Relaxed point defects in ZrTiN4Zn2 (P1)

Each is one defect in a periodic cell, named by the atoms that it adds and removes. Nearby atoms may have rearranged, and its site needn't be the most stable one. Unless it was free, the lattice is the bulk crystal's, which may come from another functional.

N in place of one Zr atom (N33Ti8Zn16Zr7, charge +1), loosely relaxed in r2SCAN:
64
Lattice="-5.4762 -6.3148 5.2113 5.4861 6.3533 5.2684 -5.5583 6.3775 -5.2217" pbc="T T T"
N -5.485 6.357 -4.282
Zn -3.647 3.305 -2.381
Zn -6.499 4.796 -2.31
Zn -3.655 6.415 -2.297
N -1.85 3.052 -1.315
N -7.358 3.189 -1.34
N -4.617 4.805 -1.316
N -1.893 6.28 -1.323
N -1.892 9.556 -1.269
Ti -2.937 1.632 -0.278
Ti -8.324 1.857 -0.186
Zr -5.509 6.434 0.018
Zr -5.676 0.04 0.06
Zr -5.546 3.265 0.081
Ti -2.758 4.871 0.108
Ti -2.764 8.16 0.109
N -9.61 -0.024 0.924
N -3.615 0.064 0.898
N -3.579 3.135 0.889
N -0.554 1.167 1.018
N -6.634 1.654 0.969
N -1.02 4.726 0.984
N -6.561 4.853 1.02
N -3.597 6.397 0.98
N -1.019 8.03 0.989
N -0.75 11.553 0.993
Zn -3.634 -3.03 2.827
Zn -3.651 3.119 2.82
Zn 1.725 6.334 2.846
Zn -6.471 -1.628 2.887
Zn -3.643 0.052 2.859
Zn -6.508 1.641 2.891
Zn -0.968 1.587 2.929
Zn 1.883 3.179 2.882
Zn -0.977 4.782 2.904
Zn -0.986 7.943 2.905
Zn -6.404 4.952 2.972
Zn -3.76 6.442 2.956
N -4.442 -4.621 3.82
N -4.486 4.724 3.82
N -4.569 -1.543 3.901
N -1.859 -0.014 3.916
N -4.615 1.636 3.888
N 0.948 1.634 3.927
N -1.867 3.149 3.927
N 0.894 4.804 3.933
N 3.477 6.337 3.89
N 0.898 7.995 3.924
N -1.912 6.36 3.959
Zr -5.516 3.318 5.15
Ti -2.893 4.777 5.07
Ti 2.688 5.058 5.116
Zr -5.488 -3.245 5.173
Zr -5.529 0.052 5.165
Ti -2.752 -1.432 5.284
Ti -2.727 1.699 5.316
Zr 0.004 3.252 5.296
N -3.565 -3.125 6.131
N -3.606 0.056 6.152
N -1.014 1.628 6.25
N -3.612 3.226 6.157
N 1.964 3.283 6.176
N -1.124 4.794 6.232
Zn -0.842 1.473 8.209

N in place of one Zr atom (N33Ti8Zn16Zr7, charge -1), loosely relaxed in r2SCAN:
64
Lattice="-5.4762 -6.3148 5.2113 5.4861 6.3533 5.2684 -5.5583 6.3775 -5.2217" pbc="T T T"
Zn -3.634 3.244 -2.355
Zn -6.488 4.802 -2.354
Zn -3.701 6.379 -2.345
N -1.831 3.05 -1.32
N -7.338 3.19 -1.342
N -4.6 4.788 -1.27
N -1.903 6.258 -1.326
N -1.899 9.532 -1.272
Ti -2.841 1.631 -0.2
Ti -8.304 1.873 -0.234
Zr -5.637 0.052 0.04
Zr -0.018 3.033 0.032
Zr -5.507 3.26 0.085
Ti -2.752 4.915 0.082
Ti -2.792 8.161 0.085
N -0.031 -0.035 0.606
N -9.654 -0.073 0.916
N -3.604 0.056 0.919
N -0.665 1.205 0.931
N -3.552 3.123 0.905
N -6.625 1.652 0.96
N -1.02 4.747 0.99
N -6.542 4.843 1.039
N -3.605 6.393 0.995
N -1.03 8.022 0.987
N -0.866 11.493 0.957
Zn -3.643 -3.01 2.826
Zn -6.458 -1.64 2.889
Zn -3.63 0.069 2.878
Zn -0.922 1.548 2.852
Zn -6.528 1.629 2.887
Zn -3.618 3.148 2.851
Zn 1.874 3.205 2.89
Zn -1.064 4.764 2.928
Zn 1.727 6.32 2.865
Zn -0.959 7.949 2.898
Zn -6.384 4.952 2.995
Zn -3.78 6.433 2.973
N -4.432 -4.595 3.799
N -4.471 4.718 3.842
N -4.555 -1.523 3.902
N -1.842 -0.031 3.94
N -4.615 1.64 3.88
N -1.826 3.058 3.895
N 0.844 4.799 3.916
N 3.473 6.304 3.882
N 0.92 7.987 3.941
N 0.988 1.617 3.956
N -1.929 6.397 3.971
Zr -5.511 0.064 5.172
Zr 0.037 0.067 5.247
Zr -5.515 3.318 5.174
Zr -0.019 3.262 5.246
Ti 2.795 5.039 5.205
Ti -2.737 -1.41 5.298
Ti -2.695 1.751 5.277
Ti -3.004 4.991 5.276
N -3.553 -3.119 6.138
N -3.603 0.062 6.159
N -3.62 3.238 6.177
N 1.951 3.27 6.173
N -1.109 4.818 6.232
N -1.015 1.638 6.261
Zn -0.829 1.456 8.234

N in place of one Zr atom (N33Ti8Zn16Zr7, charge -3), loosely relaxed in r2SCAN:
64
Lattice="-5.4762 -6.3148 5.2113 5.4861 6.3533 5.2684 -5.5583 6.3775 -5.2217" pbc="T T T"
Zn -3.657 3.181 -2.35
Zn -3.66 6.414 -2.308
Zn -6.404 4.788 -2.094
N -1.86 3.128 -1.335
N -7.398 3.236 -1.272
N -4.554 4.833 -1.298
N -1.867 6.321 -1.301
N -1.916 9.57 -1.271
Zr -5.502 0.073 -0.033
Ti -8.374 1.644 0.019
Ti -2.626 1.61 -0.034
Zr -5.532 3.183 0.039
Ti -2.773 4.856 0.107
Zr -5.483 6.445 0.053
Ti -2.733 8.148 0.108
N -0.799 11.832 0.479
N -3.582 0.019 0.903
N -3.601 3.235 0.894
N -8.967 0.093 0.988
N -6.507 1.623 0.986
N -1.124 1.675 1
N -6.548 4.839 1.024
N -1.023 4.787 0.991
N -3.605 6.401 1
N -1.008 8.031 0.978
N -1.288 11.067 1.317
Zn -3.55 3.192 2.815
Zn 1.677 6.459 2.809
Zn -3.6 -3.06 2.875
Zn -6.474 -1.583 2.871
Zn -3.619 0.032 2.859
Zn -0.892 1.535 2.878
Zn -6.556 1.615 2.889
Zn 1.859 3.237 2.905
Zn -1.045 4.759 2.916
Zn -1.09 8.007 2.907
Zn -6.435 5.047 2.981
Zn -3.801 6.442 2.989
N -4.591 1.642 3.835
N -4.52 4.733 3.788
N 3.38 6.433 3.766
N -4.455 -4.63 3.858
N -4.58 -1.508 3.865
N -1.837 -0.002 3.933
N 0.953 1.611 3.905
N -1.832 3.076 3.911
N 0.849 4.807 3.86
N -1.935 6.348 3.947
N 0.754 8.015 3.862
Zr -5.367 3.215 4.978
Zr -5.479 -3.234 5.176
Zr -5.512 0.021 5.189
Zr 0.025 3.265 5.224
Ti 2.831 4.959 5.16
Ti -2.702 -1.503 5.304
Ti -2.649 1.727 5.282
Ti -2.823 5.02 5.304
N -3.587 0.051 6.099
N -3.579 -3.144 6.176
N -3.614 3.234 6.166
N 1.885 3.153 6.209
N -1.02 4.82 6.21
N -0.993 1.647 6.258
Zn -0.853 1.502 8.226

N in place of one Zr atom (N33Ti8Zn16Zr7, charge -5), loosely relaxed in r2SCAN:
64
Lattice="-5.4762 -6.3148 5.2113 5.4861 6.3533 5.2684 -5.5583 6.3775 -5.2217" pbc="T T T"
Zn -3.687 3.209 -2.37
Zn -6.444 4.838 -2.37
Zn -3.663 6.401 -2.323
N -1.883 3.128 -1.427
N -7.353 3.231 -1.367
N -4.586 4.823 -1.35
N -1.846 6.309 -1.35
N -1.901 9.525 -1.296
Ti -2.705 1.611 -0.202
Ti -8.418 1.597 0.031
Zr -5.579 3.194 -0.049
Ti -2.786 4.793 0.085
Zr -5.515 6.381 0.074
Ti -2.798 8.099 0.088
N -1.275 1.492 0.8
N -3.661 -0.039 0.907
N -3.653 3.255 0.886
N -8.902 0.008 0.975
N -6.51 1.612 0.95
N -1.026 4.736 0.951
N -6.531 4.798 1.006
N -3.602 6.355 0.993
N -1.019 7.963 0.967
N -1.118 11.103 1.016
N -0.113 1.575 1.439
Zn -3.653 3.139 2.825
Zn 1.706 6.31 2.817
Zn -3.575 -3.097 2.866
Zn -6.465 -1.583 2.851
Zn -3.594 0.039 2.851
Zn -6.478 1.639 2.875
Zn 1.87 3.205 2.879
Zn -1.054 4.702 2.873
Zn -1.085 7.961 2.891
Zn -6.419 4.917 2.96
Zn -3.818 6.384 2.973
Zn -0.865 1.539 3.152
N -4.524 4.696 3.815
N 0.799 4.734 3.822
N 3.432 6.281 3.798
N 0.801 7.957 3.832
N -4.532 -1.556 3.881
N -1.807 -0.043 3.91
N -4.57 1.597 3.852
N -1.865 3.079 3.924
N -1.941 6.313 3.901
N 1.068 1.589 4.034
Zr -5.536 0.055 5.149
Zr -5.511 -3.301 5.163
Ti -2.761 -1.527 5.236
Zr -5.521 3.383 5.201
Ti -2.822 4.964 5.214
Zr -0.025 6.398 5.218
Ti -2.753 1.734 5.285
Zr 0.027 3.248 5.261
Ti 2.902 4.956 5.263
N -3.468 -3.114 6.14
N -3.595 0.032 6.103
N -1.011 1.61 6.241
N -3.616 3.212 6.171
N 1.918 3.184 6.197
N -1.006 4.791 6.194
Zn -0.862 1.435 8.205
N 1.028 1.685 9.073

N in place of one Zr atom (N33Ti8Zn16Zr7, charge -2, atomic moments summing to 0.7 μB), loosely relaxed in r2SCAN:
64
Lattice="-5.4762 -6.3148 5.2113 5.4861 6.3533 5.2684 -5.5583 6.3775 -5.2217" pbc="T T T"
N -5.864 5.856 -4.614
Zn -3.662 3.187 -2.35
Zn -3.676 6.389 -2.304
Zn -6.508 4.81 -2.216
N -1.867 3.069 -1.336
N -7.398 3.262 -1.325
N -4.61 4.831 -1.336
N -1.882 6.289 -1.285
N -1.922 9.537 -1.289
Zr -5.56 0.091 0.002
Ti -8.38 1.596 0.004
Ti -2.678 1.688 0.033
Zr -5.543 3.214 -0.025
Zr -5.499 6.419 0.015
Ti -2.76 4.898 0.112
Ti -2.745 8.163 0.116
N -3.596 -0.014 0.89
N -3.627 3.243 0.901
N -8.894 0.072 1.002
N -6.509 1.651 0.974
N -1.168 1.734 1.048
N -6.556 4.825 1.003
N -1.034 4.787 1.003
N -3.618 6.408 0.999
N -1.022 8.035 0.976
N -1.087 11.334 1.09
Zn -3.553 3.194 2.829
Zn 1.712 6.479 2.837
Zn -3.619 -3.068 2.862
Zn -6.48 -1.616 2.897
Zn -3.637 0.03 2.854
Zn -6.555 1.569 2.879
Zn -0.908 1.569 2.914
Zn 1.862 3.149 2.88
Zn -1.039 4.76 2.926
Zn -6.395 4.943 2.95
Zn -1.072 8.004 2.903
Zn -3.801 6.415 2.989
N -4.524 4.719 3.807
N 3.456 6.298 3.84
N -4.463 -4.654 3.851
N -4.592 -1.519 3.882
N -1.868 0.02 3.934
N -4.611 1.634 3.852
N 0.942 1.607 3.913
N -1.832 3.115 3.949
N 0.893 4.784 3.901
N -1.917 6.348 3.95
N 0.781 7.99 3.87
Zr -5.4 3.21 4.998
Ti 2.615 4.975 4.976
Zr -5.479 -3.257 5.176
Zr -5.51 0.013 5.202
Ti -2.711 -1.538 5.302
Ti -2.679 1.679 5.302
Zr -0.025 3.232 5.275
Ti -2.815 4.951 5.308
N -3.586 0.038 6.138
N -3.578 -3.157 6.159
N -3.627 3.224 6.172
N 1.915 3.23 6.184
N -1.02 4.805 6.237
N -1.005 1.614 6.271
Zn -0.861 1.449 8.249

N in place of one Zr atom (N33Ti8Zn16Zr7, charge -4, atomic moments summing to 0.8 μB), loosely relaxed in r2SCAN:
64
Lattice="-5.4762 -6.3148 5.2113 5.4861 6.3533 5.2684 -5.5583 6.3775 -5.2217" pbc="T T T"
Zn -3.696 3.236 -2.385
Zn -6.446 4.817 -2.361
Zn -3.658 6.394 -2.318
N -1.889 3.14 -1.443
N -7.341 3.194 -1.356
N -4.596 4.822 -1.335
N -1.851 6.303 -1.336
N -1.904 9.526 -1.295
Ti -2.753 1.616 -0.252
Ti -8.359 1.63 0.031
Zr -5.576 3.198 -0.044
Ti -2.757 4.79 0.086
Zr -5.49 6.383 0.093
Ti -2.782 8.102 0.081
N -1.276 1.498 0.778
N -3.663 -0.037 0.906
N -3.615 3.196 0.864
N -1.012 4.71 0.944
N -8.943 0.051 0.97
N -6.513 1.613 0.956
N -6.53 4.798 1.017
N -3.588 6.342 0.996
N -1.019 7.964 0.967
N -1.124 11.106 1.023
N -0.192 1.57 1.45
Zn -6.475 -1.569 2.838
Zn -3.617 0.027 2.849
Zn -3.652 3.137 2.819
Zn 1.716 6.302 2.83
Zn -3.558 -3.099 2.862
Zn -6.476 1.639 2.883
Zn 1.88 3.208 2.875
Zn -1.055 4.7 2.875
Zn -1.063 7.943 2.888
Zn -6.412 4.935 2.975
Zn -3.813 6.394 2.978
Zn -0.883 1.486 3.196
N -4.52 4.698 3.809
N 0.804 4.739 3.825
N 3.446 6.305 3.829
N 0.83 7.96 3.844
N -4.541 -1.561 3.88
N -1.833 -0.083 3.922
N -4.571 1.596 3.86
N -1.861 3.06 3.909
N -1.934 6.311 3.903
N 1.054 1.587 4.023
Zr -5.475 -3.284 5.099
Zr -5.531 0.06 5.155
Zr -5.522 3.39 5.202
Ti -2.839 4.996 5.228
Zr -0.028 6.387 5.225
Ti -2.744 -1.488 5.254
Ti -2.755 1.748 5.282
Zr 0.025 3.244 5.255
Ti 2.891 4.944 5.281
N -3.487 -3.124 6.127
N -3.593 0.036 6.119
N -1.012 1.612 6.231
N -3.615 3.227 6.162
N 1.92 3.182 6.193
N -1.026 4.796 6.185
Zn -0.871 1.452 8.184
N 1.013 1.69 9.069

N in place of one Zr atom (N33Ti8Zn16Zr7, charge +2, atomic moments summing to 0.8 μB), loosely relaxed in r2SCAN:
64
Lattice="-5.4762 -6.3148 5.2113 5.4861 6.3533 5.2684 -5.5583 6.3775 -5.2217" pbc="T T T"
N -6.262 5.226 -4.266
Zn -3.647 3.285 -2.384
Zn -6.511 4.822 -2.3
Zn -3.677 6.405 -2.297
N -1.854 3.074 -1.316
N -7.386 3.223 -1.317
N -4.63 4.803 -1.324
N -1.909 6.312 -1.326
N -1.871 9.566 -1.264
Ti -2.919 1.617 -0.257
Ti -8.334 1.83 -0.161
Zr -5.67 0.038 0.048
Zr -5.504 6.427 0.029
Zr -5.538 3.253 0.07
Ti -2.758 4.856 0.108
Ti -2.738 8.127 0.111
N 0.017 0.027 0.939
N -9.681 0.058 0.928
N -3.612 0.068 0.898
N -3.575 3.147 0.888
N -0.641 1.207 0.999
N -6.65 1.647 0.964
N -1.016 4.732 0.971
N -6.565 4.84 1.021
N -3.59 6.402 0.978
N -1.006 8.028 0.992
Zn -3.627 -3.039 2.824
Zn -3.671 3.094 2.81
Zn -6.493 -1.607 2.875
Zn -3.64 0.039 2.858
Zn -0.964 1.612 2.936
Zn -6.505 1.66 2.889
Zn 1.911 3.18 2.896
Zn -0.935 4.83 2.884
Zn 1.731 6.339 2.854
Zn -0.995 7.962 2.911
Zn -6.408 4.939 2.976
Zn -3.752 6.413 2.965
N -4.486 4.71 3.82
N -4.583 -1.557 3.879
N -1.87 0.03 3.935
N -4.605 1.627 3.876
N 0.932 1.641 3.921
N -1.867 3.203 3.909
N 0.904 4.8 3.936
N 3.48 6.348 3.889
N 0.895 7.995 3.934
N -1.903 6.381 3.953
Ti -2.786 4.627 5.025
Ti 2.699 5.057 5.128
Zr -5.506 -3.23 5.165
Zr -5.529 0.058 5.153
Zr -5.506 3.358 5.192
Ti -2.737 -1.493 5.306
Ti -2.72 1.6 5.325
Zr 0.052 3.244 5.302
N -3.574 -3.126 6.142
N -3.612 0.045 6.157
N -1.004 1.619 6.243
N -3.595 3.21 6.151
N 1.99 3.282 6.174
N -1.117 4.779 6.217
Zn -0.841 1.47 8.204
N 1.039 1.717 9.078

N in place of one Ti atom (N33Ti7Zn16Zr8, charge +1), loosely relaxed in r2SCAN:
64
Lattice="-5.4762 -6.3148 5.2113 5.4861 6.3533 5.2684 -5.5583 6.3775 -5.2217" pbc="T T T"
Zn -3.638 3.183 -2.382
Zn -6.454 4.855 -2.427
Zn -3.683 6.399 -2.282
N -7.346 3.368 -1.394
N -1.892 3.179 -1.339
N -4.592 4.825 -1.317
N -1.892 6.294 -1.272
N -1.913 9.494 -1.297
Zr -5.504 3.345 -0.224
Zr -10.934 0.109 -0.048
Ti -2.821 1.663 0.114
Ti -2.722 4.89 0.065
Zr 0.036 6.351 0.103
Zr -5.487 6.457 0.059
Ti -2.757 8.08 0.155
N -3.647 0.047 0.911
N -1.013 1.613 0.942
N -3.658 3.192 0.937
N -6.565 4.802 0.919
N -9.223 -0.207 1.048
N -7.978 2.228 0.981
N -1.015 4.725 0.956
N -3.598 6.393 0.987
N -1.038 7.981 1.032
N -1.094 11.174 0.96
N -6.898 1.727 1.058
Zn -6.479 -1.491 2.842
Zn -3.73 0.063 2.837
Zn 1.874 6.395 2.838
Zn -3.574 -3.214 2.909
Zn -0.93 1.624 2.862
Zn -3.685 3.245 2.882
Zn -1.092 4.671 2.864
Zn -6.489 4.809 2.86
Zn -3.665 6.472 2.961
Zn -1.239 8.006 2.971
Zn -6.461 1.578 3.095
Zn 1.824 3.214 3.129
N -4.523 -1.549 3.924
N -1.839 0.024 3.854
N -4.612 1.624 3.881
N 0.915 1.604 3.923
N -1.876 3.1 3.922
N -4.609 4.812 3.886
N 0.874 4.792 3.867
N -1.868 6.26 3.867
N 3.575 6.265 3.934
N 0.891 7.986 3.93
Ti -2.593 -1.332 4.949
Zr -5.608 -3.187 4.964
Zr -0.051 6.31 4.972
Ti -2.732 1.749 5.226
Zr -0.032 3.231 5.319
Zr -5.493 3.283 5.25
Ti 2.8 4.928 5.286
Ti -2.803 4.956 5.299
N -3.528 0.014 6.122
N -1.035 1.628 6.206
N -3.598 3.179 6.172
N 1.91 3.2 6.204
N -1.005 4.878 6.207
N -3.393 -3.487 6.28
Zn -1.041 1.53 8.114
N 0.797 1.621 9.034

N in place of one Ti atom (N33Ti7Zn16Zr8, charge -1), loosely relaxed in r2SCAN:
64
Lattice="-5.4762 -6.3148 5.2113 5.4861 6.3533 5.2684 -5.5583 6.3775 -5.2217" pbc="T T T"
Zn -6.382 4.895 -2.415
Zn -3.658 3.196 -2.336
Zn -3.633 6.413 -2.279
N -7.293 3.412 -1.447
N -1.89 3.15 -1.283
N -4.578 4.833 -1.272
N -1.859 6.287 -1.276
N -1.911 9.508 -1.207
Zr -5.563 3.296 -0.152
Zr -10.944 0.097 -0.039
Ti -2.775 1.728 0.098
Ti -2.709 4.88 0.072
Zr -5.444 6.447 0.077
Ti -2.752 8.134 0.126
N -8.074 2.087 0.502
N -3.635 0.061 0.921
N -6.575 4.825 0.942
N -0.999 1.612 0.973
N -6.882 1.744 1.008
N -3.645 3.2 0.958
N -0.992 4.74 0.97
N -3.582 6.379 1.011
N -1.037 7.97 1.049
N -1.097 11.181 0.973
N -9.249 -0.29 1.068
Zn -3.716 0.067 2.847
Zn -3.551 -3.235 2.928
Zn -6.464 -1.569 2.889
Zn -6.509 1.648 2.938
Zn -0.931 1.615 2.895
Zn -3.677 3.231 2.906
Zn -1.025 4.699 2.888
Zn -6.508 4.808 2.878
Zn 1.808 6.375 2.872
Zn 1.905 3.198 2.966
Zn -3.642 6.477 2.986
Zn -1.21 7.989 2.995
N -4.516 -1.562 3.918
N -1.852 0.028 3.889
N -4.637 1.634 3.866
N 0.946 1.603 3.936
N -1.874 3.103 3.931
N -4.619 4.813 3.897
N 0.889 4.782 3.894
N -1.851 6.232 3.895
N 3.566 6.266 3.925
N 0.862 7.989 3.936
Ti -2.602 -1.351 4.992
Zr -5.44 -3.179 5.118
Zr -0.096 6.402 5.122
Zr -5.461 0.067 5.261
Ti -2.7 1.732 5.285
Zr 0.011 3.249 5.258
Zr -5.513 3.266 5.255
Ti -2.794 4.902 5.317
Ti 2.788 4.954 5.276
N -3.546 0.024 6.136
N -1.007 1.636 6.217
N -3.609 3.152 6.208
N 1.901 3.196 6.229
N -1.012 4.846 6.239
N -3.407 -3.5 6.257
Zn -1.046 1.572 8.14
N 0.783 1.622 9.041

N in place of one Ti atom (N33Ti7Zn16Zr8, charge -3), loosely relaxed in r2SCAN:
64
Lattice="-5.4762 -6.3148 5.2113 5.4861 6.3533 5.2684 -5.5583 6.3775 -5.2217" pbc="T T T"
Zn -3.693 3.242 -2.373
Zn -6.498 4.88 -2.377
Zn -3.589 6.565 -2.393
N -7.358 3.368 -1.363
N -1.928 3.136 -1.334
N -4.602 4.806 -1.306
N -1.879 6.305 -1.308
N -1.877 9.452 -1.285
Zr -5.543 3.267 -0.107
Ti -2.744 1.771 0.029
Ti -2.75 4.941 0.005
Ti -2.747 8.119 0.106
Zr -0.012 9.588 0.076
N -3.6 0.065 0.932
N -0.994 1.614 0.939
N -3.637 3.194 0.946
N -1.069 4.789 0.945
N -9.297 -0.404 1.034
N -6.727 1.613 1.002
N -6.539 4.8 0.973
N -3.622 6.404 0.957
N -1.101 11.166 0.979
N -7.974 1.618 1.099
N -1.048 7.979 1.061
Zn -3.573 -3.219 2.918
Zn -6.459 -1.579 2.874
Zn -3.624 0.022 2.884
Zn -0.972 1.62 2.863
Zn -3.654 3.229 2.893
Zn 1.92 3.167 2.914
Zn -0.992 4.736 2.863
Zn -6.492 4.77 2.898
Zn 1.814 6.386 2.879
Zn -3.641 6.477 2.936
Zn -6.344 1.595 2.97
Zn -1.219 7.99 3.034
N -4.583 -1.535 3.85
N -1.826 0.059 3.884
N -4.558 1.629 3.923
N 0.945 1.63 3.889
N -1.85 3.16 3.895
N -4.623 4.803 3.869
N 0.911 4.818 3.936
N -1.853 6.24 3.891
N 3.586 6.258 3.909
N 0.881 7.986 3.916
Zr -5.409 -3.133 5.161
Ti -2.721 -1.609 5.241
Zr 0.019 0.046 5.176
Zr 0.011 3.236 5.221
Ti -2.761 4.873 5.249
Zr -0.022 6.394 5.156
Zr -5.469 6.458 5.197
Zr -5.452 0.061 5.283
Ti -2.714 1.661 5.261
Ti 2.778 4.974 5.275
N -3.562 0.119 6.157
N -0.983 1.62 6.197
N -3.592 3.13 6.175
N 1.915 3.195 6.207
N -1.021 4.822 6.218
N -3.753 -2.725 6.282
Zn -1.023 1.592 8.12
N 0.799 1.62 9.042

N in place of one Ti atom (N33Ti7Zn16Zr8, charge -5), loosely relaxed in r2SCAN:
64
Lattice="-5.4762 -6.3148 5.2113 5.4861 6.3533 5.2684 -5.5583 6.3775 -5.2217" pbc="T T T"
Zn -3.722 3.221 -2.367
Zn -6.402 4.867 -2.42
Zn -3.623 6.447 -2.303
N -7.284 3.364 -1.48
N -1.913 3.125 -1.352
N -4.539 4.825 -1.311
N -1.849 6.304 -1.316
N -1.844 9.476 -1.297
Zr -5.58 0.101 -0.049
Zr -10.82 0.183 0.041
Ti -2.746 1.76 -0.022
Zr -5.665 3.193 -0.027
Ti -2.797 4.859 0.047
Ti -2.822 8.065 0.133
N -3.581 0.021 0.895
N -1.129 1.55 0.918
N -3.601 3.232 0.923
N -1.012 4.761 0.938
N -1.044 11.206 0.937
N -6.505 4.822 0.984
N -3.598 6.364 0.991
N -1.021 7.966 1.019
N -9.159 -0.362 1.067
N -6.244 1.607 1.064
N 1.33 2.363 1.39
Zn -3.601 0.073 2.837
Zn -0.955 1.64 2.836
Zn -3.552 -3.24 2.909
Zn -6.463 -1.574 2.872
Zn -6.475 1.605 2.913
Zn -3.632 3.218 2.875
Zn -0.932 4.73 2.86
Zn -6.467 4.812 2.896
Zn 1.777 6.37 2.859
Zn -3.628 6.453 2.961
Zn -1.144 7.96 2.98
Zn 1.911 3.161 3.077
N -4.541 -1.514 3.795
N -1.773 0.052 3.837
N -4.538 1.638 3.889
N -1.815 3.143 3.879
N -4.582 4.82 3.882
N 0.963 4.751 3.88
N -1.824 6.214 3.859
N 3.584 6.275 3.885
N 0.852 7.963 3.867
N 1.017 1.572 4.071
Ti -2.76 -1.59 5.086
Zr -5.395 -3.139 5.16
Zr -0.018 0.006 5.195
Zr -5.501 0.061 5.209
Zr 0.008 3.218 5.246
Zr -5.517 3.289 5.228
Ti -2.74 4.875 5.25
Ti 2.799 5.01 5.222
Ti -2.765 1.65 5.274
N -3.437 -2.937 6.039
N -3.597 0.094 6.131
N -1.01 1.612 6.193
N -3.605 3.133 6.166
N 1.929 3.187 6.21
N -1.002 4.777 6.221
Zn -1.015 1.562 8.113
N 0.795 1.605 8.994

N in place of one Ti atom (N33Ti7Zn16Zr8, charge -2, atomic moments summing to 0.7 μB), loosely relaxed in r2SCAN:
64
Lattice="-5.4762 -6.3148 5.2113 5.4861 6.3533 5.2684 -5.5583 6.3775 -5.2217" pbc="T T T"
Zn -6.401 4.923 -2.431
Zn -3.686 3.187 -2.342
Zn -3.627 6.403 -2.286
N -7.289 3.427 -1.474
N -1.916 3.129 -1.277
N -4.573 4.833 -1.277
N -1.858 6.27 -1.272
N -1.91 9.474 -1.25
Zr -5.604 3.303 -0.155
Zr -5.633 0.128 -0.029
Ti -2.733 1.784 0.064
Ti -2.716 4.873 0.077
Zr -5.448 6.45 0.061
Ti -2.759 8.14 0.111
N -8.065 2.033 0.481
N -3.649 0.06 0.923
N -0.993 1.609 0.969
N -6.805 1.735 0.999
N -3.636 3.208 0.958
N -0.983 4.734 0.976
N -6.564 4.837 0.953
N -3.59 6.382 1.012
N -1.043 7.971 1.043
N -1.109 11.178 0.95
N -9.261 -0.302 1.067
Zn -3.553 -3.231 2.924
Zn -6.463 -1.617 2.917
Zn -3.697 0.06 2.855
Zn -6.498 1.611 2.924
Zn -0.943 1.606 2.895
Zn -3.673 3.223 2.904
Zn 1.889 3.19 2.928
Zn -1 4.717 2.898
Zn -6.518 4.801 2.886
Zn 1.767 6.378 2.896
Zn -3.635 6.486 2.995
Zn -1.199 7.973 2.998
N -4.529 -1.557 3.903
N -1.859 0.027 3.899
N -4.631 1.626 3.872
N 0.948 1.596 3.93
N -1.873 3.107 3.933
N -4.623 4.808 3.882
N 0.905 4.772 3.905
N -1.843 6.221 3.903
N 3.566 6.27 3.915
N 0.831 7.981 3.93
Ti -2.623 -1.377 5.057
Zr -5.305 -3.162 5.213
Zr -5.479 0.06 5.248
Zr -5.517 3.272 5.241
Zr 0.011 3.278 5.245
Zr -5.45 6.444 5.225
Ti -2.701 1.715 5.285
Ti -2.788 4.901 5.319
Ti 2.751 4.988 5.26
N -3.367 -3.4 6.196
N -3.561 0.022 6.152
N -1.006 1.632 6.214
N -3.62 3.138 6.201
N 1.899 3.195 6.221
N -1.026 4.815 6.26
Zn -1.031 1.587 8.144
N 0.779 1.635 9.048

N in place of one Ti atom (N33Ti7Zn16Zr8, charge -4, atomic moments summing to 0.8 μB), loosely relaxed in r2SCAN:
64
Lattice="-5.4762 -6.3148 5.2113 5.4861 6.3533 5.2684 -5.5583 6.3775 -5.2217" pbc="T T T"
Zn -3.722 3.21 -2.358
Zn -6.389 4.86 -2.409
Zn -3.634 6.423 -2.312
N -7.312 3.373 -1.444
N -1.908 3.133 -1.345
N -4.544 4.82 -1.313
N -1.865 6.303 -1.302
N -1.833 9.456 -1.285
Zr -5.574 0.106 -0.051
Zr -10.9 0.127 -0.008
Ti -2.738 1.758 0
Zr -5.648 3.189 -0.02
Ti -2.771 4.846 0.047
Zr -5.543 6.392 -0.014
Ti -2.797 8.045 0.143
N -3.57 0.032 0.896
N -1.093 1.563 0.927
N -3.592 3.227 0.929
N -0.988 4.743 0.932
N -1.063 11.177 0.949
N -9.192 -0.291 1.032
N -6.509 4.829 0.969
N -3.595 6.355 0.988
N -1.028 7.953 1.033
N -6.239 1.607 1.069
Zn -3.627 0.09 2.83
Zn -3.56 -3.217 2.89
Zn -6.473 -1.559 2.858
Zn -6.469 1.589 2.917
Zn -0.966 1.606 2.852
Zn -3.641 3.228 2.882
Zn -0.947 4.721 2.863
Zn -6.49 4.791 2.882
Zn 1.778 6.362 2.855
Zn -3.627 6.456 2.96
Zn -1.147 7.969 2.995
Zn 1.929 3.148 3.148
N -4.567 -1.506 3.774
N -1.796 0.035 3.85
N -4.535 1.641 3.897
N -1.827 3.122 3.887
N 0.956 4.744 3.878
N -4.603 4.818 3.886
N -1.832 6.215 3.865
N 3.582 6.264 3.888
N 0.854 7.961 3.865
N 0.991 1.57 4.031
Ti -2.715 -1.511 5.023
Zr -5.41 -3.167 5.119
Zr -5.485 0.061 5.205
Zr -0.003 3.216 5.246
Zr -5.517 3.256 5.231
Ti 2.78 4.992 5.239
Ti -2.752 1.674 5.278
Ti -2.755 4.888 5.262
N -3.422 -2.882 6.022
N -3.579 0.063 6.117
N -1.012 1.614 6.199
N -3.601 3.15 6.175
N 1.928 3.18 6.197
N -1.022 4.784 6.21
N -3.998 -3.863 6.597
Zn -1.03 1.56 8.115
N 0.804 1.614 9.008
